Relaxed structures from a DFT study of interstitial H at the antiphase boundary on (110) in SiC (F-43m)

They can include metastable forms and reference structures, such as a clean host or a free molecule. Learned potentials proposed many of the starting structures, and made any amorphous part.

A guest at one site (C176HSi176, charge +1), relaxed in r2SCAN:
353
Lattice="6.1609 -8.7129 0 6.1609 8.7129 0 0 0 34.0665" pbc="T T T"
Si 4.62 -6.326 0.674
Si 7.7 -6.327 0.674
C 6.16 -5.238 0.679
Si 1.539 -1.97 0.674
Si 4.62 -1.97 0.674
Si 7.7 -1.97 0.675
Si 10.781 -1.97 0.674
C 3.079 -0.881 0.679
C 6.16 -0.881 0.68
C 9.24 -0.881 0.679
Si 4.62 2.386 0.675
Si 7.7 2.386 0.674
C 3.079 3.475 0.68
C 6.16 3.475 0.679
C 9.24 3.475 0.679
C 6.16 7.832 0.679
Si 6.16 -8.503 2.223
Si 3.08 -4.146 2.223
Si 6.16 -4.146 2.223
Si 9.241 -4.146 2.224
C 4.62 -3.059 2.206
C 7.701 -3.059 2.206
Si 3.08 0.21 2.223
Si 6.16 0.21 2.223
Si 9.241 0.21 2.223
C 1.54 1.297 2.206
C 4.62 1.297 2.206
C 7.701 1.298 2.206
C 10.781 1.298 2.206
Si 6.16 4.567 2.223
C 4.62 5.654 2.206
C 7.701 5.654 2.206
Si 4.62 -6.326 3.738
Si 7.701 -6.326 3.738
Si 1.54 -1.97 3.738
Si 4.62 -1.97 3.738
Si 7.701 -1.97 3.738
Si 10.781 -1.97 3.738
Si 4.62 2.387 3.738
Si 7.701 2.387 3.738
C 6.161 -5.24 3.774
C 3.08 -0.884 3.774
C 6.161 -0.883 3.774
C 9.241 -0.883 3.774
C 3.08 3.473 3.775
C 6.161 3.473 3.774
C 9.241 3.473 3.774
C 6.161 7.829 3.774
Si 6.161 -8.5 5.324
Si 3.081 -4.143 5.324
Si 6.161 -4.143 5.324
Si 9.242 -4.143 5.324
C 4.621 -3.062 5.251
C 7.701 -3.062 5.251
Si 3.081 0.213 5.324
Si 6.161 0.213 5.324
Si 9.242 0.213 5.324
C 1.54 1.294 5.251
C 4.621 1.294 5.251
C 7.701 1.294 5.251
C 10.782 1.294 5.251
Si 6.161 4.57 5.324
C 4.621 5.651 5.251
C 7.701 5.651 5.251
Si 4.621 -6.337 6.773
Si 7.702 -6.337 6.772
Si 1.541 -1.98 6.773
Si 4.621 -1.98 6.773
Si 7.702 -1.98 6.773
Si 10.782 -1.98 6.773
Si 4.621 2.376 6.772
Si 7.702 2.376 6.773
C 6.161 -5.244 6.905
C 3.081 -0.888 6.905
C 6.161 -0.888 6.905
C 9.242 -0.888 6.906
C 3.081 3.469 6.905
C 6.161 3.469 6.905
C 9.242 3.469 6.905
C 6.161 7.825 6.905
C 6.162 -4.557 8.391
C 3.081 -0.201 8.39
C 6.162 -0.201 8.391
C 9.242 -0.201 8.391
C 3.081 4.156 8.39
C 6.162 4.156 8.391
C 9.242 4.156 8.391
C 6.162 8.512 8.391
Si 4.622 -3.464 8.517
Si 7.702 -3.463 8.517
Si 1.541 0.893 8.517
Si 4.622 0.893 8.517
Si 7.702 0.893 8.518
Si 10.783 0.893 8.518
Si 4.622 5.249 8.517
Si 7.702 5.249 8.517
Si 6.162 -5.658 9.966
C 4.622 -2.382 10.045
C 7.703 -2.382 10.045
Si 3.082 -1.302 9.965
Si 6.162 -1.301 9.966
Si 9.243 -1.301 9.966
C 1.542 1.974 10.044
C 4.622 1.974 10.044
C 7.703 1.974 10.045
C 10.783 1.974 10.045
Si 3.082 3.055 9.963
Si 6.162 3.055 9.965
Si 9.243 3.055 9.966
C 4.622 6.331 10.044
C 7.702 6.331 10.045
Si 6.162 7.412 9.965
C 6.163 -4.561 11.522
C 3.082 -0.205 11.521
C 6.163 -0.205 11.522
C 9.243 -0.204 11.523
C 3.082 4.152 11.519
C 6.163 4.152 11.522
C 9.243 4.152 11.523
C 6.163 8.508 11.522
Si 4.622 -3.475 11.553
Si 7.703 -3.474 11.552
Si 1.542 0.881 11.551
Si 4.623 0.881 11.55
Si 7.703 0.882 11.553
Si 10.783 0.882 11.553
Si 4.623 5.239 11.551
Si 7.703 5.238 11.552
Si 6.163 -5.654 13.067
C 4.623 -2.386 13.091
C 7.703 -2.385 13.091
Si 3.083 -1.299 13.066
Si 6.163 -1.298 13.067
Si 9.244 -1.297 13.068
C 1.542 1.971 13.089
C 4.623 1.971 13.088
C 7.703 1.971 13.091
C 10.784 1.971 13.092
Si 3.083 3.057 13.059
Si 6.164 3.058 13.066
Si 9.244 3.059 13.069
C 4.623 6.328 13.089
C 7.703 6.327 13.091
Si 6.163 7.415 13.066
C 6.164 -4.562 14.618
Si 4.622 -3.474 14.618
Si 7.701 -3.472 14.617
C 3.083 -0.207 14.616
C 6.164 -0.207 14.617
C 9.244 -0.206 14.619
Si 1.542 0.88 14.612
Si 4.624 0.88 14.612
Si 7.704 0.883 14.619
Si 10.784 0.884 14.619
C 6.163 4.15 14.617
C 9.244 4.15 14.619
C 3.083 4.153 14.608
Si 4.626 5.241 14.614
Si 7.704 5.239 14.618
C 6.163 8.507 14.617
Si 3.082 3.053 16.121
Si 6.16 -5.652 16.154
C 4.624 -2.385 16.162
C 7.705 -2.384 16.164
Si 3.083 -1.3 16.152
Si 6.164 -1.298 16.153
Si 9.245 -1.293 16.157
C 1.541 1.97 16.158
C 4.624 1.97 16.157
C 7.705 1.971 16.163
C 10.784 1.972 16.164
Si 6.167 3.06 16.152
Si 9.244 3.062 16.158
C 4.624 6.33 16.158
C 7.703 6.327 16.161
Si 6.165 7.416 16.152
C 6.163 -4.56 17.706
Si 4.619 -3.469 17.696
Si 7.69 -3.462 17.697
C 3.083 -0.21 17.704
C 6.168 -0.209 17.705
C 9.246 -0.206 17.71
Si 1.536 0.866 17.678
Si 4.632 0.864 17.674
Si 7.708 0.885 17.696
Si 10.783 0.887 17.697
C 3.086 4.167 17.676
C 6.165 4.15 17.704
C 9.245 4.151 17.708
Si 4.638 5.249 17.685
Si 7.707 5.242 17.695
C 6.158 8.501 17.708
Si 3.122 2.969 19.051
Si 6.156 -5.642 19.244
C 4.62 -2.383 19.237
C 7.699 -2.377 19.24
C 1.55 1.971 19.223
C 4.641 1.963 19.226
C 7.708 1.97 19.235
C 10.789 1.974 19.238
Si 6.181 3.062 19.242
C 4.613 6.316 19.236
C 7.7 6.327 19.236
Si 3.08 -1.299 19.251
Si 6.153 -1.287 19.253
Si 9.241 -1.289 19.254
Si 9.246 3.063 19.251
Si 6.163 7.415 19.253
H 2.419 3.311 20.588
C 6.161 -4.554 20.809
Si 4.611 -3.468 20.774
Si 7.646 -3.404 20.799
C 3.08 -0.205 20.807
C 6.156 -0.194 20.81
C 9.242 -0.201 20.808
Si 1.546 0.874 20.779
Si 4.614 0.884 20.781
Si 7.702 0.888 20.774
Si 10.782 0.889 20.774
C 6.157 4.141 20.802
C 9.238 4.152 20.807
Si 4.645 5.233 20.757
Si 7.702 5.241 20.771
C 6.16 8.511 20.806
C 3.028 4.185 20.901
C 4.616 -2.379 22.288
C 7.686 -2.354 22.31
C 1.546 1.983 22.292
C 4.618 1.982 22.294
C 7.701 1.976 22.288
C 10.783 1.978 22.287
C 4.601 6.311 22.274
C 7.694 6.328 22.284
Si 6.156 -5.65 22.373
Si 3.074 -1.302 22.367
Si 6.144 -1.28 22.377
Si 9.237 -1.289 22.367
Si 6.166 3.057 22.371
Si 9.241 3.06 22.366
Si 6.154 7.407 22.36
Si 3.092 3.045 22.485
Si 4.616 -3.458 23.82
Si 7.69 -3.452 23.833
Si 1.532 0.888 23.823
Si 4.614 0.896 23.83
Si 7.7 0.899 23.82
Si 10.779 0.898 23.819
Si 4.625 5.256 23.827
Si 7.7 5.252 23.819
C 6.158 -4.554 23.946
C 3.075 -0.201 23.943
C 9.241 -0.198 23.944
C 6.159 4.157 23.944
C 9.24 4.158 23.943
C 6.152 8.507 23.94
C 6.154 -0.19 23.952
C 3.079 4.168 23.992
C 6.158 -5.241 25.432
C 3.077 -0.886 25.431
C 6.157 -0.883 25.435
C 9.239 -0.885 25.43
C 6.157 3.469 25.43
C 9.239 3.471 25.43
C 6.159 7.828 25.431
C 3.074 3.473 25.46
Si 4.618 -6.334 25.567
Si 7.695 -6.336 25.575
Si 1.538 -1.979 25.567
Si 4.618 -1.978 25.568
Si 7.697 -1.973 25.575
Si 10.78 -1.974 25.57
Si 4.616 2.38 25.578
Si 7.7 2.378 25.567
Si 6.158 -8.498 27.018
Si 3.078 -4.142 27.017
Si 6.158 -4.141 27.019
Si 9.237 -4.139 27.033
Si 3.077 0.213 27.019
Si 6.158 0.215 27.021
Si 9.239 0.216 27.018
Si 6.158 4.571 27.018
C 4.618 -3.06 27.086
C 7.697 -3.058 27.09
C 1.537 1.295 27.089
C 4.618 1.295 27.09
C 7.699 1.297 27.086
C 10.779 1.297 27.085
C 4.618 5.654 27.086
C 7.698 5.652 27.085
Si 4.618 -6.325 28.604
Si 7.698 -6.325 28.607
C 6.159 -5.238 28.564
Si 1.538 -1.969 28.604
Si 4.618 -1.969 28.605
Si 7.698 -1.967 28.608
Si 10.779 -1.968 28.605
C 3.078 -0.883 28.564
C 6.158 -0.882 28.566
C 9.239 -0.882 28.563
Si 4.618 2.388 28.608
Si 7.699 2.388 28.604
C 3.078 3.474 28.571
C 6.158 3.474 28.563
C 9.239 3.474 28.563
C 6.158 7.83 28.563
Si 6.159 -8.502 30.12
Si 3.078 -4.145 30.12
Si 6.159 -4.145 30.121
Si 9.239 -4.145 30.125
C 4.619 -3.058 30.132
C 7.699 -3.058 30.134
Si 3.078 0.211 30.121
Si 6.159 0.212 30.122
Si 9.239 0.212 30.12
C 1.538 1.298 30.133
C 4.618 1.298 30.134
C 7.699 1.299 30.132
C 10.78 1.299 30.132
Si 6.159 4.568 30.12
C 4.618 5.655 30.132
C 7.699 5.655 30.132
Si 4.619 -6.326 31.669
Si 7.699 -6.326 31.67
C 6.159 -5.237 31.659
Si 1.538 -1.97 31.669
Si 4.619 -1.97 31.67
Si 7.699 -1.969 31.671
Si 10.78 -1.969 31.67
C 3.079 -0.881 31.659
C 6.159 -0.881 31.66
C 9.24 -0.88 31.659
Si 4.619 2.387 31.671
Si 7.699 2.387 31.669
C 3.079 3.476 31.662
C 6.159 3.476 31.659
C 9.24 3.476 31.659
C 6.159 7.832 31.659
Si 6.16 -8.503 33.205
Si 3.079 -4.147 33.205
Si 6.16 -4.147 33.205
Si 9.24 -4.146 33.207
C 4.619 -3.059 33.202
C 7.7 -3.058 33.203
Si 3.079 0.21 33.205
Si 6.16 0.21 33.206
Si 9.24 0.21 33.205
C 1.539 1.298 33.203
C 4.619 1.298 33.203
C 7.7 1.298 33.202
C 10.78 1.298 33.202
Si 6.159 4.566 33.205
C 4.619 5.655 33.203
C 7.7 5.654 33.202

A guest at one site (C176HSi176, charge +1), relaxed in r2SCAN:
353
Lattice="6.1609 -8.7129 0 6.1609 8.7129 0 0 0 34.0665" pbc="T T T"
H 0.738 -0.022 0.577
Si 4.627 -6.331 0.675
Si 7.697 -6.32 0.674
C 6.161 -5.24 0.677
Si 1.595 -2.043 0.681
Si 4.631 -1.98 0.671
Si 7.7 -1.976 0.67
Si 10.753 -1.969 0.662
C 3.081 -0.891 0.678
C 6.165 -0.884 0.677
C 9.247 -0.872 0.675
Si 4.621 2.376 0.671
Si 7.701 2.377 0.672
C 3.082 3.471 0.677
C 6.16 3.469 0.678
C 9.246 3.463 0.678
C 6.216 7.825 0.708
Si 3.094 -4.164 2.233
Si 6.165 -4.149 2.228
Si 9.245 -4.145 2.222
C 4.625 -3.064 2.207
C 7.707 -3.06 2.205
Si 3.086 0.199 2.234
Si 6.16 0.203 2.227
Si 9.233 0.207 2.234
C 1.533 1.288 2.212
C 4.618 1.292 2.206
C 7.699 1.294 2.207
C 10.778 1.292 2.214
Si 6.166 4.554 2.226
C 7.711 5.632 2.218
C 4.639 5.672 2.196
Si 6.139 -8.483 2.345
Si 4.625 -1.977 3.747
Si 7.701 -1.974 3.747
Si 4.623 2.381 3.745
Si 7.701 2.381 3.747
Si 4.621 -6.324 3.759
Si 7.707 -6.321 3.752
C 6.164 -5.241 3.777
Si 1.551 -1.983 3.756
Si 10.776 -1.976 3.756
C 3.082 -0.89 3.779
C 6.162 -0.887 3.776
C 9.242 -0.886 3.778
C 3.087 3.476 3.772
C 6.161 3.47 3.775
C 9.244 3.466 3.782
C 6.162 7.813 3.813
Si 3.084 -4.149 5.34
Si 6.163 -4.145 5.338
Si 9.242 -4.147 5.337
C 4.622 -3.066 5.256
C 7.703 -3.065 5.255
Si 3.084 0.209 5.338
Si 6.162 0.209 5.335
Si 9.241 0.21 5.339
C 1.544 1.293 5.256
C 4.622 1.291 5.254
C 7.702 1.291 5.255
C 10.785 1.29 5.26
Si 6.162 4.563 5.337
C 4.621 5.644 5.257
C 7.703 5.643 5.26
Si 6.165 -8.499 5.362
Si 4.623 -6.34 6.791
Si 7.704 -6.339 6.789
Si 1.544 -1.986 6.79
Si 4.623 -1.985 6.786
Si 7.702 -1.984 6.786
Si 10.782 -1.985 6.788
Si 4.622 2.371 6.786
Si 7.702 2.371 6.787
C 6.163 -5.246 6.911
C 3.082 -0.89 6.911
C 6.162 -0.89 6.91
C 9.243 -0.89 6.911
C 3.082 3.466 6.91
C 6.162 3.466 6.91
C 9.243 3.465 6.913
C 6.164 7.822 6.921
C 6.162 -4.559 8.397
C 3.082 -0.203 8.397
C 6.162 -0.203 8.396
C 9.243 -0.203 8.397
C 3.082 4.154 8.396
C 6.162 4.153 8.396
C 9.243 4.153 8.398
C 6.163 8.509 8.403
Si 4.622 -3.467 8.533
Si 7.703 -3.466 8.532
Si 1.542 0.889 8.534
Si 4.622 0.889 8.532
Si 7.702 0.889 8.532
Si 10.783 0.889 8.535
Si 4.622 5.245 8.533
Si 7.703 5.245 8.534
Si 6.162 -5.659 9.982
Si 3.082 -1.304 9.982
Si 6.162 -1.303 9.981
Si 9.243 -1.304 9.982
Si 3.082 3.053 9.981
Si 6.162 3.053 9.981
Si 9.243 3.053 9.982
Si 6.162 7.409 9.985
C 4.622 -2.385 10.051
C 7.702 -2.385 10.051
C 1.542 1.972 10.052
C 4.622 1.972 10.05
C 7.702 1.972 10.051
C 10.783 1.972 10.052
C 4.622 6.328 10.051
C 7.703 6.328 10.052
C 6.162 -4.563 11.528
C 3.081 -0.206 11.528
C 6.162 -0.206 11.528
C 9.243 -0.207 11.528
C 3.082 4.15 11.528
C 6.162 4.15 11.528
C 9.243 4.15 11.529
C 6.162 8.506 11.53
Si 4.622 -3.476 11.568
Si 7.702 -3.476 11.568
Si 1.541 0.88 11.568
Si 4.622 0.88 11.567
Si 7.702 0.88 11.568
Si 10.783 0.88 11.569
Si 4.622 5.236 11.568
Si 7.702 5.236 11.568
Si 6.162 -5.656 13.083
C 4.622 -2.387 13.097
C 7.702 -2.387 13.097
Si 3.081 -1.3 13.083
Si 6.162 -1.3 13.083
Si 9.242 -1.3 13.083
C 1.541 1.969 13.097
C 4.622 1.969 13.096
C 7.702 1.969 13.097
C 10.783 1.969 13.097
Si 3.081 3.056 13.083
Si 6.162 3.056 13.083
Si 9.242 3.056 13.084
C 4.622 6.325 13.097
C 7.702 6.325 13.097
Si 6.162 7.413 13.084
C 6.162 -4.565 14.624
Si 4.621 -3.476 14.632
Si 7.702 -3.476 14.632
C 3.081 -0.208 14.624
C 6.162 -0.208 14.623
C 9.242 -0.208 14.624
Si 1.541 0.881 14.632
Si 4.621 0.881 14.632
Si 7.702 0.881 14.632
Si 10.782 0.881 14.633
C 3.081 4.148 14.624
C 6.162 4.148 14.624
C 9.242 4.148 14.624
Si 4.621 5.237 14.632
Si 7.702 5.237 14.633
C 6.162 8.505 14.624
Si 6.161 -5.655 16.168
C 4.621 -2.387 16.167
C 7.702 -2.387 16.167
Si 3.081 -1.299 16.168
Si 6.161 -1.299 16.168
Si 9.242 -1.299 16.168
C 1.541 1.969 16.167
C 4.621 1.969 16.167
C 7.702 1.969 16.167
C 10.782 1.969 16.167
Si 3.081 3.057 16.168
Si 6.161 3.057 16.168
Si 9.242 3.057 16.168
C 4.621 6.326 16.167
C 7.702 6.326 16.167
Si 6.161 7.414 16.168
C 6.161 -4.565 17.711
Si 4.621 -3.476 17.704
Si 7.702 -3.476 17.704
C 3.081 -0.208 17.711
C 6.161 -0.208 17.711
C 9.242 -0.208 17.711
Si 1.541 0.881 17.704
Si 4.621 0.881 17.704
Si 7.702 0.881 17.704
Si 10.782 0.881 17.704
C 3.081 4.148 17.711
C 6.161 4.148 17.711
C 9.242 4.148 17.711
Si 4.621 5.237 17.704
Si 7.702 5.237 17.704
C 6.161 8.505 17.711
C 4.621 -2.387 19.237
C 7.701 -2.387 19.237
C 1.54 1.969 19.237
C 4.621 1.969 19.238
C 7.701 1.969 19.238
C 10.782 1.969 19.237
C 4.621 6.326 19.237
C 7.701 6.326 19.238
Si 6.161 -5.656 19.253
Si 3.081 -1.3 19.253
Si 6.161 -1.3 19.253
Si 9.242 -1.3 19.253
Si 3.081 3.057 19.253
Si 6.161 3.056 19.253
Si 9.242 3.057 19.253
Si 6.161 7.413 19.253
C 6.161 -4.563 20.806
Si 4.621 -3.476 20.768
Si 7.701 -3.476 20.768
C 3.08 -0.206 20.806
C 6.161 -0.206 20.806
C 9.241 -0.206 20.806
Si 1.54 0.88 20.768
Si 4.621 0.88 20.768
Si 7.701 0.88 20.768
Si 10.782 0.88 20.768
C 3.08 4.15 20.806
C 6.161 4.15 20.806
C 9.241 4.15 20.806
Si 4.621 5.236 20.768
Si 7.701 5.236 20.768
C 6.161 8.507 20.806
C 4.62 -2.384 22.283
C 7.701 -2.384 22.283
C 1.54 1.972 22.283
C 4.62 1.972 22.283
C 7.701 1.972 22.283
C 10.781 1.972 22.283
C 4.62 6.328 22.283
C 7.701 6.328 22.283
Si 6.161 -5.659 22.354
Si 3.08 -1.303 22.354
Si 6.161 -1.303 22.354
Si 9.241 -1.303 22.354
Si 3.08 3.053 22.354
Si 6.161 3.053 22.354
Si 9.241 3.053 22.354
Si 6.161 7.41 22.353
Si 4.62 -3.466 23.803
Si 7.701 -3.466 23.803
Si 1.54 0.89 23.802
Si 4.62 0.89 23.803
Si 7.701 0.89 23.803
Si 10.781 0.89 23.802
Si 4.62 5.246 23.803
Si 7.701 5.246 23.803
C 6.161 -4.559 23.937
C 3.08 -0.202 23.937
C 6.161 -0.202 23.938
C 9.241 -0.202 23.937
C 3.08 4.154 23.937
C 6.161 4.154 23.938
C 9.241 4.154 23.937
C 6.161 8.51 23.936
C 6.16 -5.246 25.423
C 3.08 -0.89 25.423
C 6.16 -0.889 25.423
C 9.241 -0.89 25.423
C 3.08 3.467 25.423
C 6.16 3.467 25.423
C 9.241 3.467 25.422
C 6.16 7.823 25.42
Si 4.62 -6.34 25.547
Si 7.701 -6.34 25.547
Si 1.54 -1.984 25.548
Si 4.62 -1.984 25.548
Si 7.7 -1.984 25.548
Si 10.781 -1.984 25.547
Si 4.62 2.372 25.549
Si 7.7 2.373 25.548
Si 6.16 -8.502 26.99
Si 3.08 -4.146 26.996
Si 6.16 -4.145 26.996
Si 9.24 -4.146 26.996
Si 3.08 0.21 26.997
Si 6.16 0.21 26.998
Si 9.24 0.21 26.996
Si 6.16 4.566 26.997
C 4.62 -3.065 27.078
C 7.701 -3.065 27.078
C 1.539 1.291 27.076
C 4.62 1.291 27.078
C 7.7 1.291 27.078
C 10.781 1.291 27.075
C 4.62 5.647 27.077
C 7.7 5.647 27.077
C 6.16 7.824 28.547
Si 4.619 -6.327 28.58
Si 7.701 -6.327 28.581
C 6.16 -5.242 28.554
Si 1.541 -1.975 28.583
Si 4.62 -1.973 28.585
Si 7.699 -1.973 28.585
Si 10.779 -1.974 28.581
C 3.079 -0.887 28.555
C 6.16 -0.886 28.556
C 9.24 -0.886 28.555
Si 4.62 2.382 28.586
Si 7.7 2.383 28.585
C 3.08 3.47 28.555
C 6.16 3.47 28.556
C 9.24 3.47 28.554
Si 6.161 -8.501 30.074
Si 3.08 -4.15 30.098
Si 9.239 -4.15 30.099
Si 6.16 -4.148 30.099
C 4.619 -3.063 30.124
C 7.7 -3.062 30.124
Si 3.082 0.205 30.099
Si 6.16 0.205 30.103
Si 9.237 0.207 30.098
C 1.541 1.295 30.123
C 4.619 1.294 30.126
C 7.699 1.295 30.125
C 10.781 1.294 30.12
Si 6.159 4.56 30.102
C 4.618 5.648 30.122
C 7.699 5.648 30.124
Si 4.615 -6.319 31.639
Si 7.704 -6.319 31.644
Si 10.769 -1.981 31.643
C 9.239 3.471 31.65
C 6.158 7.812 31.623
C 6.16 -5.239 31.652
Si 1.551 -1.984 31.651
Si 4.623 -1.978 31.654
Si 7.697 -1.976 31.653
C 3.08 -0.888 31.651
C 6.159 -0.885 31.653
C 9.239 -0.885 31.65
Si 4.62 2.379 31.656
Si 7.697 2.38 31.654
C 3.084 3.476 31.656
C 6.158 3.472 31.654
Si 6.122 -8.458 33.049
Si 3.091 -4.163 33.194
Si 6.163 -4.15 33.195
Si 9.241 -4.149 33.198
C 4.623 -3.064 33.198
C 7.704 -3.06 33.199
Si 3.086 0.196 33.188
Si 6.158 0.202 33.195
Si 9.226 0.205 33.187
C 1.529 1.289 33.191
C 4.615 1.292 33.199
C 7.696 1.295 33.197
C 10.768 1.298 33.191
Si 6.164 4.553 33.197
C 7.707 5.638 33.195
C 4.633 5.666 33.202
